Relaxed point defects in KTiCuZnSe3S (P1)

Each is one defect in a periodic cell, named by the atoms that it adds and removes. Nearby atoms may have rearranged, and its site needn't be the most stable one. Unless it was free, the lattice is the bulk crystal's, which may come from another functional.

P in place of one S atom (Cu6K6PS5Se18Ti6Zn6, charge +1), relaxed in r2SCAN:
48
Lattice="0.1221 -11.5324 -0.1789 -8.2654 -5.5724 6.739 -8.498 5.7474 -6.8645" pbc="T T T"
Ti -8.367 -5.784 -7.032
Ti -8.428 -0.015 -6.942
Se -9.844 -1.438 -5.647
Se -7.032 -4.444 -5.549
Se -7.042 1.346 -5.542
Se -9.897 4.317 -5.546
K -6.979 -7.429 -3.674
K -12.587 -1.454 -3.508
K -7.03 -1.467 -3.508
Se -9.866 -7.259 -1.717
Se -4.353 -6.749 -1.564
S -12.336 -4.283 -1.562
Se -9.804 -1.044 -1.608
S -6.746 -10.072 -1.549
S -12.453 -10.015 -1.373
Se -4.308 -1.418 -1.408
P -7.418 -4.246 -0.97
Cu -8.229 -6.281 -0.355
Ti -10.969 -5.616 -0.382
Zn -11.056 -2.717 -0.351
Cu -8.242 -11.257 -0.281
Zn -5.446 -8.571 -0.296
Cu -13.826 -11.398 -0.191
Ti -11.053 -11.365 -0.228
Ti -5.464 -11.42 -0.245
Cu -13.8 -5.474 -0.239
Zn 0.087 -8.69 -0.13
Zn -11.204 -8.54 -0.061
Cu -2.774 -5.581 -0.065
Cu -2.767 0.042 -0.118
Zn 0.02 -2.911 -0.042
Ti -5.662 -5.642 0.122
Zn -5.747 -2.822 0.067
Se -9.194 -4.19 0.707
Se -4.025 -10.052 1.085
Se -9.704 -10.017 1.221
Se -12.293 -6.765 1.244
Se -12.434 -1.43 1.237
Se -6.869 -7.331 1.312
Se -4.223 -4.297 1.449
Se -7.004 -1.165 1.386
K -4.122 -12.942 3.187
K -9.683 -12.762 3.351
K -9.669 -7.248 3.433
S -9.413 -15.765 5.258
Se -6.781 -12.698 5.286
S -9.527 -9.982 5.419
Se -6.858 -6.95 5.36

P in place of one S atom (Cu14K14PS13Se42Ti14Zn14, charge -1), relaxed in r2SCAN:
112
Lattice="5.7594 -5.612 13.7348 8.3149 11.5511 7.1329 -5.5383 6.0371 13.8301" pbc="T T T"
K 1.441 -1.356 3.568
P 1.542 1.417 5.54
Se 4.175 4.514 5.612
Cu 0.093 0.219 6.816
Ti 2.839 0.118 6.903
Zn 2.724 2.885 6.887
Ti 2.796 5.868 7.016
Cu 5.607 5.902 7.025
Se 1.407 4.452 8.345
Se 4.225 1.487 8.356
Se 4.152 7.235 8.457
Se 6.951 10.159 8.489
K 4.208 -1.35 10.3
K 4.182 4.288 10.422
K -1.372 4.393 10.404
K 4.147 10.111 10.581
Se 1.476 -1.143 12.373
Se -4.166 4.674 12.405
S 4.44 -4.239 12.466
S -1.204 1.586 12.527
Se 1.417 4.615 12.456
Se 6.998 4.552 12.504
S 4.383 1.528 12.586
S -1.255 7.355 12.606
Se 6.916 10.32 12.593
S 4.318 7.279 12.653
Zn 5.693 -2.741 13.775
Ti 0.11 0.236 13.792
Cu 2.922 0.245 13.797
Ti 5.695 0.173 13.839
Zn 0.049 3.084 13.836
Cu -2.721 6.074 13.82
Zn 5.651 3.017 13.897
Ti 5.631 5.935 13.92
Ti 0.052 5.999 13.87
Cu 2.86 6.01 13.878
Cu 8.448 5.955 13.92
Zn -0.002 8.848 13.927
Zn 5.572 8.789 13.961
Zn 11.165 8.758 14.026
Ti 5.57 11.703 14.012
Cu 2.796 11.78 13.972
Zn 5.518 14.551 14.054
Se 4.316 -1.26 15.183
Se 1.475 1.592 15.222
Se -1.333 4.577 15.218
Se -4.165 7.424 15.234
Se 7.066 1.518 15.276
Se 9.846 4.445 15.309
Se 4.254 4.51 15.278
Se 6.997 7.29 15.347
Se 1.416 7.353 15.307
Se 9.757 10.196 15.395
Se 4.191 10.276 15.367
Se 6.944 13.067 15.415
K 7.112 -1.437 17.356
K 7.047 4.412 17.406
K 1.413 4.497 17.399
K 7.026 10.211 17.434
K 1.382 10.245 17.476
Se 4.322 -1.059 19.287
Se -1.286 4.715 19.35
S 1.645 1.667 19.439
Se 9.855 4.647 19.417
Se 4.265 4.703 19.371
S 7.241 1.615 19.48
S 1.586 7.434 19.545
Se 4.21 10.469 19.469
S 7.172 7.373 19.571
S 1.532 13.207 19.627
Ti 2.957 0.315 20.701
Cu 5.779 0.338 20.705
Cu 0.183 0.388 20.657
Zn 8.496 3.096 20.793
Zn 2.905 3.159 20.752
Ti 8.485 6.022 20.833
Cu 11.303 6.042 20.838
Ti 2.899 6.081 20.796
Cu 5.711 6.097 20.796
Cu 0.126 6.155 20.775
Zn 2.84 8.928 20.846
Zn 8.432 8.871 20.879
Ti 2.845 11.853 20.887
Cu 5.652 11.871 20.89
Zn 2.795 14.697 20.932
Se 4.325 1.67 22.133
Se 1.537 4.646 22.15
Se 7.108 4.595 22.182
Se 4.267 7.436 22.23
Se 1.469 10.428 22.238
Se 9.851 7.378 22.264
Se 7.049 10.36 22.275
Se 4.212 13.21 22.321
K 4.299 4.559 24.261
K 4.242 10.347 24.368
K 9.838 10.269 24.418
Se 1.516 4.843 26.235
Se 7.111 4.775 26.28
S 4.433 7.504 26.438
Se 7.051 10.539 26.365
S 10.012 7.444 26.477
S 4.375 13.262 26.535
Ti 0.226 0.451 27.553
Cu 2.971 6.23 27.66
Ti 5.745 6.153 27.702
Zn 5.7 9.002 27.744
Ti 5.686 11.922 27.793
Se 4.367 4.725 29.049
Se 7.11 7.507 29.136
Se 9.892 10.435 29.177
Se 7.056 13.257 29.232
K 7.095 10.413 31.263

P in place of one S atom (Cu14K14PS13Se42Ti14Zn14, atomic moments summing to 0.6 μB), relaxed in r2SCAN:
112
Lattice="5.7594 -5.612 13.7348 8.3149 11.5511 7.1329 -5.5383 6.0371 13.8301" pbc="T T T"
Se 4.2 4.516 5.566
P 1.446 1.495 5.691
Cu 0.083 0.081 6.768
Zn 2.876 2.924 6.892
Ti 2.832 0.121 7.039
Ti 2.805 5.867 6.983
Cu 5.619 5.902 7.007
Se 1.43 4.415 8.292
Se 4.247 1.487 8.418
Se 4.153 7.225 8.43
Se 6.94 10.146 8.476
K 4.266 -1.417 10.402
K -1.374 4.397 10.425
K 4.192 4.349 10.471
K 4.11 10.093 10.541
K 9.716 10.042 10.611
Se 1.481 -1.148 12.367
Se -4.163 4.682 12.407
S 4.45 -4.239 12.47
S -1.2 1.584 12.512
Se 1.407 4.612 12.453
Se 7.003 4.552 12.502
S 4.386 1.516 12.569
S -1.266 7.349 12.61
Se 6.901 10.256 12.565
S 4.31 7.276 12.659
Ti 5.764 -5.59 13.731
Zn 5.7 -2.745 13.788
Ti 0.113 0.234 13.779
Cu 2.923 0.244 13.79
Ti 5.698 0.168 13.831
Zn 0.046 3.078 13.834
Cu -2.725 6.072 13.834
Zn 5.645 3.008 13.879
Ti 5.628 5.924 13.92
Ti 0.046 5.997 13.872
Cu 2.854 6 13.877
Cu 8.447 5.96 13.914
Zn -0.005 8.845 13.917
Cu 2.795 11.791 13.946
Zn 11.16 8.747 14.002
Zn 5.544 8.763 13.992
Ti 5.563 11.688 13.958
Se 4.315 -1.26 15.177
Se 1.474 1.588 15.212
Se -1.333 4.57 15.224
Se 7.066 1.522 15.26
Se 4.247 4.494 15.264
Se 9.855 4.46 15.299
Se -4.17 7.411 15.262
Se 1.414 7.351 15.301
Se 7.004 13.038 15.324
Se 6.99 7.282 15.356
Se 9.755 10.175 15.432
Se 4.193 10.307 15.357
K 7.108 -1.341 17.305
K 7.045 4.415 17.396
K 1.432 4.495 17.374
K 1.404 10.245 17.444
K 6.988 10.187 17.496
Se 4.324 -1.051 19.246
Se -1.374 4.845 19.347
S 1.648 1.661 19.433
Se 9.859 4.648 19.403
Se 4.262 4.702 19.363
S 7.245 1.606 19.457
S 1.582 7.442 19.534
Se 4.214 10.469 19.456
S 7.175 7.376 19.565
S 1.542 13.208 19.611
Ti 2.965 0.308 20.687
Cu 5.783 0.331 20.68
Cu 0.19 0.379 20.65
Zn 2.909 3.157 20.743
Zn 8.496 3.101 20.769
Ti 8.488 6.022 20.822
Cu 11.304 6.042 20.826
Ti 2.897 6.081 20.785
Cu 5.713 6.096 20.782
Cu 0.121 6.192 20.776
Zn 2.853 8.931 20.833
Zn 8.439 8.868 20.877
Ti 2.849 11.853 20.872
Cu 5.657 11.868 20.874
Zn 2.802 14.696 20.923
Se 4.335 1.658 22.118
Se 1.517 4.647 22.125
Se 7.108 4.588 22.161
Se 4.269 7.432 22.216
Se 1.471 10.429 22.222
Se 9.855 7.373 22.258
Se 7.049 10.359 22.261
Se 4.217 13.204 22.307
K 4.304 4.56 24.261
K 4.244 10.331 24.352
K 9.827 10.276 24.38
Se 1.527 4.827 26.242
Se 7.111 4.773 26.272
S 10.017 7.433 26.438
S 4.435 7.505 26.433
Se 7.055 10.542 26.358
S 4.37 13.278 26.522
Cu 2.973 6.229 27.655
Ti 5.747 6.154 27.694
Zn 11.29 8.938 27.73
Zn 5.701 9.002 27.736
Ti 5.69 11.927 27.778
Se 4.371 4.725 29.042
Se 7.118 7.51 29.121
Se 9.911 10.405 29.154
Se 7.063 13.283 29.198
K 7.103 10.411 31.262
